Relaxed surfaces of SrO (Fm-3m)

Miller indices refer to the conventional cell with roughly a = 5.1 Å. A slab's termination, or an adsorbate's site, needn't be the most stable one. Unless it was free, the lattice is the bulk crystal's, which may come from another functional.

A (100) slab (8 O and 8 Sr atoms), relaxed in r2SCAN+rVV10 with the first 4 atoms held:
16
Lattice="3.6349 0 0 0 3.6349 0 0 0 33.3918" pbc="T T F"
O 0 0 15.411
Sr 1.817 1.817 15.411
Sr 0 0 17.981
O 1.817 1.817 17.981
Sr 0 0 7.725
O 1.817 1.817 7.787
O 0 0 10.244
Sr 1.817 1.817 10.271
Sr 0 0 12.841
O 1.817 1.817 12.849
O 0 0 20.543
Sr 1.817 1.817 20.551
Sr 0 0 23.121
O 1.817 1.817 23.148
O 0 0 25.604
Sr 1.817 1.817 25.667
